Relaxed structures: RuAl(110) on TiC(001) (rock salt structure)

The metal film is strained to fit the substrate, and the learned potential PET-MAD placed it. DFT then relaxed the substrate's upper half and the film's two nearest planes, with the rest of the film rigid.

The substrate's slab alone (16 C and 16 Ti atoms), relaxed in r2SCAN+rVV10:
32
Lattice="3.0553 3.0553 0 -6.1106 6.1106 0 0 0 26.0312" pbc="T T F"
C -1.527 4.582 5.5
C 1.528 4.582 5.5
C -4.583 7.637 5.5
C -1.527 7.637 5.5
Ti 0 0 5.599
Ti -3.055 3.055 5.599
Ti 0 3.055 5.599
Ti -3.055 6.11 5.599
C 0 0 7.687
Ti -1.528 1.528 7.687
Ti 1.528 1.528 7.687
C -3.055 3.055 7.687
C 0 3.055 7.687
Ti -4.583 4.583 7.687
Ti -1.528 4.583 7.687
C -3.055 6.111 7.687
Ti 0 0 9.824
C -1.528 1.528 9.84
C 1.528 1.528 9.84
Ti -3.055 3.055 9.824
Ti 0 3.055 9.824
C -4.583 4.583 9.84
C -1.528 4.583 9.84
Ti -3.055 6.111 9.824
Ti -1.528 1.528 11.923
Ti 1.528 1.528 11.923
Ti -4.583 4.583 11.923
Ti -1.528 4.583 11.923
C 0 0.001 12.027
C -3.056 3.056 12.027
C 0 3.056 12.027
C -3.056 6.111 12.027

The strained film alone (12 Al and 12 Ru atoms), relaxed in r2SCAN+rVV10:
24
Lattice="3.0553 3.0553 0 -6.1106 6.1106 0 0 0 26.0312" pbc="T T F"
Al -0.131 2.317 14.224
Ru 2.415 2.826 14.249
Al -2.168 4.353 14.224
Ru 0.378 4.863 14.249
Al -4.205 6.39 14.224
Ru -1.659 6.899 14.249
Ru 0.887 1.297 16.34
Ru -1.15 3.334 16.34
Ru -3.187 5.371 16.34
Al 1.396 3.844 16.358
Al -0.641 5.88 16.358
Al -2.678 7.917 16.358
Al -0.132 2.316 18.444
Ru 2.414 2.825 18.444
Al -2.169 4.353 18.444
Ru 0.378 4.862 18.444
Al -4.206 6.389 18.444
Ru -1.659 6.899 18.444
Ru 0.887 1.297 20.549
Ru -1.15 3.334 20.549
Al 1.396 3.843 20.549
Ru -3.187 5.371 20.549
Al -0.641 5.88 20.549
Al -2.678 7.917 20.549
